Relaxed structures: Fm-3m Au(110) on Immm CsS(011)

10 cells of Au(110) on 4 of CsS(011), with [3-3-2] along [3-11]; the film is strained by +0.2% and −1.3% in the plane and +0.9% along its normal. The learned potential PET-MAD placed the film on the substrate, for up to three pairs of terminations. DFT then relaxed up to 6 Å on each side of the interface, with the rest of the substrate held and the rest of the film rigid, and the same atoms of each slab alone.

The interface (Au80Cs32S32), relaxed in r2SCAN+rVV10:
144
Lattice="-7.6976 5.7597 0 -5.1318 -11.5195 0 0 0 46.08" pbc="T T F"
Cs -5.136 -8.969 7.128
Cs -7.702 -3.21 7.128
Cs -2.57 -3.21 7.128
Cs -5.136 2.55 7.128
S -10.271 -5.458 7.63
S -5.139 -5.458 7.63
S -7.705 0.301 7.63
S -2.573 0.301 7.63
S -10.27 -4.126 9.277
S -5.139 -4.126 9.277
S -7.704 1.634 9.277
S -2.573 1.634 9.277
Cs -7.705 -6.41 9.779
Cs -10.271 -0.65 9.779
Cs -5.139 -0.65 9.779
Cs -7.705 5.11 9.779
Cs -10.264 -4.29 12.774
Cs -5.132 -4.29 12.774
Cs -7.698 1.47 12.774
Cs -2.566 1.47 12.774
S -7.698 -6.574 13.294
S -10.264 -0.815 13.294
S -5.132 -0.814 13.294
S -7.698 4.945 13.294
S -5.132 -10.994 14.918
S -7.698 -5.234 14.918
S -2.566 -5.234 14.918
S -5.132 0.526 14.918
Cs -10.264 -7.518 15.438
Cs -5.132 -7.518 15.438
Cs -7.698 -1.759 15.438
Cs -2.566 -1.759 15.438
Cs -5.132 -11.144 18.429
Cs -7.698 -5.384 18.429
Cs -2.566 -5.384 18.429
Cs -5.132 0.376 18.429
S -10.264 -7.668 18.949
S -5.132 -7.668 18.949
S -7.698 -1.909 18.949
S -2.566 -1.909 18.949
S -10.264 -6.328 20.573
S -5.132 -6.328 20.573
S -7.698 -0.569 20.573
S -2.566 -0.569 20.573
Cs -7.698 -8.613 21.093
Cs -10.264 -2.853 21.093
Cs -5.132 -2.853 21.093
Cs -7.698 2.907 21.093
Cs -2.502 -0.667 24.113
Cs -10.214 -6.459 24.157
Cs -5.04 -6.454 24.212
Cs -7.728 -0.675 24.239
S -5.04 -2.766 24.321
S -7.681 -8.661 24.477
S -10.289 -2.947 24.521
S -7.624 2.885 24.491
Cs -7.578 -4.167 26.004
Cs -5.179 -10.098 26.2
Cs -5.068 1.494 26.248
S -7.597 -7.578 26.301
Cs -2.566 -3.985 26.269
S -5.171 -1.894 26.277
S -7.516 3.867 26.438
S -10.262 -2.101 26.486
Au -8.266 -8.208 28.643
Au -10.303 -3.514 28.647
Au -1.164 -1.364 28.68
Au -3.939 -0.87 28.703
Au -6.012 3.869 28.67
Au -6.762 -0.296 28.864
Au -5.478 -8.68 29.025
Au -4.683 -4.895 28.982
Au -9.514 0.242 28.986
Au -7.436 -4.208 29.077
Au -9.399 -5.924 29.965
Au -12.151 -5.332 29.971
Au -2.158 0.924 29.982
Au -4.931 1.525 29.991
Au -2.84 -3.114 30.139
Au -7.73 2.103 30.074
Au -5.63 -2.494 30.23
Au -3.64 -7.119 30.316
Au -6.568 -6.517 30.289
Au -8.507 -1.977 30.3
Au -8.324 -8.312 31.567
Au -10.363 -3.729 31.637
Au -1.075 -1.324 31.6
Au -5.977 3.836 31.573
Au -3.892 -0.737 31.653
Au -6.703 -0.158 31.737
Au -5.497 -8.902 31.784
Au -4.676 -4.792 31.811
Au -7.54 -4.25 31.842
Au -9.535 0.406 31.8
Au -9.349 -6.022 33.105
Au -12.134 -5.429 33.111
Au -2.86 -3.028 33.126
Au -5.694 -2.471 33.147
Au -2.143 0.924 33.124
Au -4.928 1.56 33.113
Au -7.735 2.15 33.109
Au -3.668 -7.144 33.169
Au -6.524 -6.577 33.158
Au -8.549 -1.931 33.165
Au -5.461 -8.846 34.61
Au -8.284 -8.27 34.61
Au -4.691 -4.814 34.61
Au -7.514 -4.238 34.61
Au -10.336 -3.662 34.61
Au -1.099 -1.358 34.61
Au -3.922 -0.782 34.61
Au -6.744 -0.206 34.61
Au -9.567 0.37 34.61
Au -5.974 3.826 34.61
Au -3.662 -7.121 36.039
Au -6.485 -6.545 36.039
Au -9.307 -5.969 36.039
Au -12.13 -5.393 36.039
Au -2.893 -3.09 36.039
Au -5.715 -2.514 36.039
Au -8.538 -1.938 36.039
Au -2.123 0.942 36.039
Au -4.945 1.518 36.039
Au -7.768 2.094 36.039
Au -5.457 -8.852 37.624
Au -8.279 -8.276 37.624
Au -4.687 -4.82 37.624
Au -7.51 -4.244 37.624
Au -10.332 -3.668 37.624
Au -1.095 -1.364 37.624
Au -3.917 -0.788 37.624
Au -6.74 -0.212 37.624
Au -9.562 0.364 37.624
Au -5.97 3.82 37.624
Au -3.658 -7.124 38.905
Au -6.48 -6.548 38.905
Au -9.303 -5.972 38.905
Au -12.125 -5.396 38.905
Au -2.888 -3.093 38.905
Au -5.71 -2.517 38.905
Au -8.533 -1.941 38.905
Au -2.118 0.939 38.905
Au -4.941 1.515 38.905
Au -7.763 2.091 38.905

The strained slab of Fm-3m Au(110) alone (Au80), relaxed in r2SCAN+rVV10:
80
Lattice="-7.6976 5.7597 0 -5.1318 -11.5195 0 0 0 24" pbc="T T F"
Au -5.458 -8.826 7.003
Au -8.28 -8.252 7.003
Au -4.689 -4.796 7.002
Au -7.511 -4.219 7.002
Au -10.333 -3.642 7.003
Au -1.096 -1.342 7.003
Au -3.919 -0.764 7.002
Au -6.74 -0.187 7.003
Au -9.563 0.389 7.002
Au -5.971 3.842 7.003
Au -3.663 -7.098 8.264
Au -6.486 -6.522 8.264
Au -9.309 -5.947 8.262
Au -12.13 -5.371 8.261
Au -2.894 -3.067 8.264
Au -5.716 -2.491 8.263
Au -8.538 -1.914 8.263
Au -2.122 0.964 8.261
Au -4.944 1.54 8.265
Au -7.768 2.116 8.266
Au -5.463 -8.825 9.858
Au -8.285 -8.248 9.859
Au -4.694 -4.792 9.859
Au -7.516 -4.217 9.859
Au -10.338 -3.64 9.858
Au -1.101 -1.336 9.859
Au -3.923 -0.761 9.859
Au -6.746 -0.185 9.859
Au -9.569 0.391 9.859
Au -5.976 3.848 9.859
Au -3.668 -7.095 11.266
Au -6.49 -6.52 11.266
Au -9.313 -5.943 11.266
Au -12.135 -5.367 11.266
Au -2.898 -3.063 11.266
Au -5.721 -2.488 11.266
Au -8.543 -1.912 11.266
Au -2.128 0.968 11.266
Au -4.951 1.545 11.266
Au -7.774 2.12 11.266
Au -5.465 -8.823 12.749
Au -8.287 -8.247 12.749
Au -4.695 -4.791 12.749
Au -7.518 -4.215 12.749
Au -10.34 -3.639 12.749
Au -1.103 -1.335 12.749
Au -3.925 -0.759 12.749
Au -6.748 -0.183 12.749
Au -9.57 0.393 12.749
Au -5.978 3.849 12.749
Au -3.666 -7.099 14.179
Au -6.489 -6.523 14.179
Au -9.311 -5.947 14.179
Au -12.134 -5.371 14.179
Au -2.897 -3.067 14.179
Au -5.719 -2.491 14.179
Au -8.541 -1.915 14.179
Au -2.127 0.965 14.179
Au -4.949 1.541 14.179
Au -7.772 2.117 14.179
Au -5.461 -8.829 15.763
Au -8.283 -8.253 15.763
Au -4.691 -4.797 15.763
Au -7.513 -4.221 15.763
Au -10.336 -3.645 15.763
Au -1.099 -1.342 15.763
Au -3.921 -0.766 15.763
Au -6.744 -0.19 15.763
Au -9.566 0.386 15.763
Au -5.974 3.842 15.763
Au -3.662 -7.102 17.045
Au -6.484 -6.526 17.045
Au -9.306 -5.95 17.045
Au -12.129 -5.374 17.045
Au -2.892 -3.07 17.045
Au -5.714 -2.494 17.045
Au -8.537 -1.918 17.045
Au -2.122 0.962 17.045
Au -4.944 1.538 17.045
Au -7.767 2.114 17.045
